Relaxed structures: Fm-3m HoS(100) on P-4m2 InGaP2(100) [zincblende (110)]

3 cells of HoS(100) on 2 of InGaP2(100), with [011] along [010]; the film is strained by +3.3% and −1.4% in the plane and +0.0% along its normal. The learned potential PET-MAD placed the film on the substrate, for up to three pairs of terminations. DFT then relaxed up to 6 Å on each side of the interface, with the rest of the substrate held and the rest of the film rigid, and the same atoms of each slab alone.

The interface (12 Ga, 15 Ho, 12 In, 24 P and 15 S atoms), relaxed in r2SCAN+rVV10:
78
Lattice="3.9847 0 0 0 11.4185 0 0 0 50.4" pbc="T T F"
P 1.987 3.951 7.097
P 1.987 9.66 7.097
In 3.978 5.305 7.664
In 3.978 11.014 7.664
P 0.001 1.534 9.237
Ga 1.994 2.845 9.207
P 0.001 7.243 9.237
Ga 1.994 8.554 9.207
P 1.992 4.134 11.236
P 1.992 9.843 11.236
In 0.001 5.697 11.269
In 0.001 11.406 11.269
P 0 1.548 13.238
Ga 1.992 2.855 13.238
P 0 7.257 13.238
Ga 1.992 8.564 13.238
In 0 0 15.23
P 1.992 4.161 15.23
In 0 5.709 15.23
P 1.992 9.87 15.23
P 0 1.548 17.222
Ga 1.992 2.855 17.222
P 0 7.257 17.222
Ga 1.992 8.564 17.222
In 0 0 19.215
P 1.992 4.161 19.215
In 0 5.709 19.215
P 1.992 9.87 19.215
P 0 1.548 21.207
Ga 1.992 2.855 21.207
P 0 7.257 21.207
Ga 1.992 8.564 21.207
In 0 0 23.199
P 1.992 4.161 23.199
In 0 5.709 23.199
P 1.992 9.87 23.199
Ga 1.991 2.748 25.113
P 3.983 7.353 25.172
P 3.983 1.44 25.278
Ga 1.99 8.66 25.256
P 1.989 4.147 26.956
In 3.981 5.657 27.002
P 1.99 9.826 27.393
In 3.982 0.044 27.458
Ga 1.987 3.233 29.111
Ga 1.987 8.232 29.24
P 3.979 6.787 29.272
P 3.979 1.821 29.421
Ho 3.979 4.528 31.031
Ho 3.978 8.316 31.587
Ho 3.978 0.884 32.022
S 1.986 10.373 32.077
S 1.986 2.777 32.245
S 1.986 6.377 32.167
S 3.978 8.398 34.725
S 3.978 0.791 34.819
Ho 1.985 6.488 34.804
Ho 1.985 10.316 34.814
Ho 1.985 2.689 34.88
S 3.977 4.598 34.852
Ho 3.978 0.794 37.573
S 1.986 2.697 37.573
Ho 3.978 4.6 37.573
S 1.986 6.503 37.573
Ho 3.978 8.406 37.573
S 1.986 10.31 37.573
S 3.977 0.795 40.289
S 3.977 4.601 40.289
S 3.977 8.407 40.289
Ho 1.986 2.697 40.354
Ho 1.986 6.503 40.354
Ho 1.986 10.309 40.354
Ho 3.977 0.795 42.917
Ho 3.977 4.601 42.917
Ho 3.977 8.407 42.917
S 1.985 2.699 43.215
S 1.985 6.505 43.215
S 1.985 10.311 43.215

The strained slab of Fm-3m HoS(100) alone (15 Ho and 15 S atoms), relaxed in r2SCAN+rVV10:
30
Lattice="3.9847 0 0 0 11.4185 0 0 0 25.6" pbc="T T F"
S 1.989 2.691 7.197
S 1.989 6.497 7.197
S 1.989 10.303 7.197
Ho 3.982 0.788 7.571
Ho 3.982 4.594 7.571
Ho 3.982 8.4 7.571
Ho 1.99 2.691 10.038
Ho 1.99 6.497 10.038
Ho 1.99 10.303 10.038
S 3.982 0.788 10.151
S 3.982 4.594 10.151
S 3.982 8.4 10.151
Ho 3.983 0.788 12.801
S 1.99 2.691 12.801
Ho 3.983 4.594 12.801
S 1.99 6.497 12.801
Ho 3.983 8.4 12.801
S 1.99 10.303 12.801
S 3.982 0.788 15.517
S 3.982 4.595 15.517
S 3.982 8.401 15.517
Ho 1.99 2.69 15.582
Ho 1.99 6.496 15.582
Ho 1.99 10.302 15.582
Ho 3.982 0.788 18.145
Ho 3.982 4.594 18.145
Ho 3.982 8.401 18.145
S 1.989 2.692 18.443
S 1.989 6.499 18.443
S 1.989 10.305 18.443

The interface (12 Ga, 15 Ho, 12 In, 24 P and 15 S atoms), relaxed in r2SCAN+rVV10:
78
Lattice="3.9847 0 0 0 11.4185 0 0 0 50.4" pbc="T T F"
P 3.98 1.449 7.054
P 3.98 7.159 7.054
Ga 1.989 2.497 7.749
Ga 1.989 8.206 7.749
In 0.002 0.016 9.191
In 0.002 5.725 9.191
P 1.992 4.179 9.366
P 1.992 9.888 9.366
P 0.002 1.523 11.275
Ga 1.995 2.837 11.34
P 0.002 7.232 11.275
Ga 1.995 8.547 11.34
In 0 0 13.298
P 1.992 4.161 13.298
In 0 5.709 13.298
P 1.992 9.87 13.298
P 0 1.548 15.291
Ga 1.992 2.855 15.291
P 0 7.257 15.291
Ga 1.992 8.564 15.291
In 0 0 17.283
P 1.992 4.161 17.283
In 0 5.709 17.283
P 1.992 9.87 17.283
P 0 1.548 19.275
Ga 1.992 2.855 19.275
P 0 7.257 19.275
Ga 1.992 8.564 19.275
In 0 0 21.268
P 1.992 4.161 21.268
In 0 5.709 21.268
P 1.992 9.87 21.268
P 0 1.548 23.26
Ga 1.992 2.855 23.26
P 0 7.257 23.26
Ga 1.992 8.564 23.26
In 3.983 5.61 25.19
P 1.991 9.979 25.211
In 3.983 0.109 25.337
P 1.991 4.065 25.318
P 3.983 7.29 27.022
Ga 1.99 8.55 27.07
P 3.982 1.519 27.5
Ga 1.989 2.901 27.46
In 3.981 6.026 29.186
P 1.988 9.418 29.334
In 3.981 11.051 29.264
P 1.989 4.365 29.377
Ho 1.988 7.306 31.333
Ho 1.988 11.018 31.86
Ho 1.988 3.522 32.036
S 3.981 1.63 32.056
S 3.981 9.091 32.226
S 3.981 5.428 32.279
Ho 3.98 1.568 34.803
S 1.988 3.477 34.836
S 1.988 7.29 34.837
S 1.988 11.092 34.751
Ho 3.98 5.379 34.911
Ho 3.98 9.2 34.87
S 3.982 1.586 37.586
Ho 1.99 3.489 37.586
S 3.982 5.392 37.586
Ho 1.99 7.295 37.586
S 3.982 9.198 37.586
Ho 1.99 11.101 37.586
S 1.989 3.49 40.302
S 1.989 7.296 40.302
S 1.989 11.102 40.302
Ho 3.982 1.585 40.367
Ho 3.982 5.392 40.367
Ho 3.982 9.198 40.367
Ho 1.989 3.49 42.931
Ho 1.989 7.296 42.931
Ho 1.989 11.102 42.931
S 3.981 1.588 43.228
S 3.981 5.394 43.228
S 3.981 9.2 43.228
